Relaxed structures: P42/mnm IrO2(100) on Fm-3m Cu(110)

2 cells of IrO2(100) on 3 of Cu(110), with [010] along [1-1-2]; the film is strained by −2.1% and −2.2% in the plane and +2.9% along its normal. The learned potential PET-MAD placed the film on the substrate, for up to three pairs of terminations. DFT then relaxed up to 6 Å on each side of the interface, with the rest of the substrate held and the rest of the film rigid, and the same atoms of each slab alone.

The strained slab of P42/mnm IrO2(100) alone (12 Ir and 24 O atoms), relaxed in r2SCAN+rVV10:
36
Lattice="2.5239 3.5694 0 -5.0479 3.5694 0 0 0 26.88" pbc="T T F"
O 1.666 2.511 6.732
O -0.858 4.296 6.732
Ir 0.806 3.971 7.655
Ir -1.717 5.756 7.655
O 0.111 0.311 8.465
O -2.413 2.096 8.464
O 0.14 3.029 9.217
O -2.384 4.814 9.216
Ir 0.823 1.319 9.963
Ir -1.701 3.104 9.963
O -0.961 1.472 10.816
O -3.485 3.256 10.816
O 1.567 2.372 11.447
O -0.957 4.156 11.446
Ir 0.822 3.995 12.289
Ir -1.702 5.78 12.289
O 0.065 0.247 13.159
O -2.459 2.032 13.159
O 0.065 2.926 13.724
O -2.459 4.711 13.724
Ir 0.823 1.326 14.592
Ir -1.701 3.111 14.592
O -0.95 1.496 15.453
O -3.474 3.28 15.453
O 1.571 2.385 16.046
O -0.953 4.169 16.046
Ir 0.826 4.009 16.91
Ir -1.698 5.794 16.91
O 0.106 0.314 17.725
O -2.418 2.099 17.725
O 0.077 2.956 18.365
O -2.447 4.74 18.365
Ir 0.797 1.297 19.228
Ir -1.727 3.082 19.228
O -0.774 1.752 20.253
O -3.298 3.537 20.253
